Relaxed structures: P6/mmm YSi2(11-20) on Fm-3m PtIn2(111)

2 cells of YSi2(11-20) on 3 of PtIn2(111), with [1-101] along [1-21]; the film is strained by −1.6% and −3.8% in the plane and +3.5% along its normal. The learned potential PET-MAD placed the film on the substrate, for up to three pairs of terminations. DFT then relaxed up to 6 Å on each side of the interface, with the rest of the substrate held and the rest of the film rigid, and the same atoms of each slab alone.

The interface (24 In, 12 Pt, 24 Si and 12 Y atoms), relaxed in r2SCAN+rVV10:
72
Lattice="0 7.8221 0 -6.7742 -3.9111 0 0 0 38.4" pbc="T T F"
In -6.769 -1.303 6.624
In -4.511 2.608 6.624
In -2.253 6.519 6.624
Pt -4.511 0 7.459
Pt -6.769 3.911 7.459
Pt -2.253 3.911 7.459
In -6.769 1.305 8.385
In -2.253 1.305 8.385
In -4.511 5.216 8.385
In -6.771 -3.909 10.225
In -4.513 0.002 10.225
In -2.255 3.913 10.225
Pt -4.516 -2.607 11.141
Pt -2.258 1.304 11.141
Pt 0 5.215 11.141
In -2.258 -1.304 12.063
In -4.516 2.607 12.063
In 0 2.607 12.063
In -4.516 -2.607 13.907
In -2.258 1.304 13.907
In 0 5.215 13.907
Pt -0.045 2.58 14.823
Pt -4.513 2.655 14.829
Pt -2.215 6.497 14.827
In -4.532 -0.011 15.513
In -6.761 3.907 15.823
In -2.254 3.92 15.826
In -2.206 -1.263 17.552
In -0.213 2.486 17.592
In -4.458 2.638 17.559
Pt -4.582 -0.038 18.138
In -4.541 -2.514 18.979
Pt -0.129 0.031 18.964
In -6.708 1.234 18.98
Pt -2.298 3.784 18.967
In -2.703 1.044 19.66
Si -0.317 1.048 21.119
Si -1.527 3.106 21.127
Si -4.099 -1.105 21.366
Si -5.278 0.918 21.365
Y -4.499 3.721 21.581
Y -1.289 5.978 21.576
Si -0.115 0.065 23.339
Si -2.255 3.776 23.341
Y -6.268 -1.017 23.528
Y -2.928 0.917 23.527
Si -5.77 1.905 23.486
Si -3.491 5.782 23.485
Si -0.64 0.884 25.521
Si -1.804 2.894 25.515
Si -4.034 -1.06 25.558
Si -5.182 0.929 25.552
Y -4.611 3.834 25.575
Y -1.228 5.802 25.578
Y -6.304 -1.055 27.604
Y -2.917 0.9 27.604
Si -5.728 1.864 27.631
Si -2.341 3.819 27.631
Si -3.489 5.804 27.632
Si -0.102 7.759 27.632
Si -4.025 -1.092 29.703
Si -5.2 0.939 29.703
Si -0.638 0.864 29.703
Si -1.813 2.894 29.703
Y -4.612 3.834 29.7
Y -1.225 5.789 29.7
Y -6.307 -1.052 31.559
Y -2.92 0.903 31.559
Si -3.506 -1.986 31.828
Si -0.119 -0.031 31.828
Si -5.719 1.839 31.828
Si -2.332 3.795 31.828

The strained slab of P6/mmm YSi2(11-20) alone (24 Si and 12 Y atoms), relaxed in r2SCAN+rVV10:
36
Lattice="0 7.8221 0 -6.7742 -3.9111 0 0 0 24" pbc="T T F"
Si -4.02 -1.08 6.796
Si -0.633 0.876 6.796
Si -5.185 0.965 6.795
Si -1.798 2.92 6.795
Y -4.602 3.853 7.065
Y -1.215 5.809 7.065
Si -3.484 -1.979 8.91
Y -6.295 -1.036 8.927
Si -0.097 -0.023 8.91
Y -2.908 0.919 8.927
Si -5.719 1.862 8.911
Si -2.332 3.817 8.911
Si -4.031 -1.049 10.971
Si -5.17 0.928 10.969
Si -0.644 0.906 10.971
Si -1.783 2.883 10.969
Y -4.6 3.851 11.008
Y -1.213 5.806 11.008
Si -3.479 -2.003 13.035
Y -6.294 -1.04 13.007
Si -0.092 -0.047 13.035
Y -2.907 0.916 13.007
Si -5.718 1.879 13.034
Si -2.331 3.835 13.034
Si -4.015 -1.076 15.106
Si -0.628 0.879 15.106
Si -5.19 0.954 15.107
Si -1.803 2.91 15.107
Y -4.602 3.849 15.103
Y -1.215 5.805 15.103
Y -6.298 -1.037 16.963
Y -2.91 0.919 16.963
Si -3.496 -1.971 17.231
Si -0.109 -0.015 17.231
Si -5.709 1.855 17.231
Si -2.322 3.81 17.231
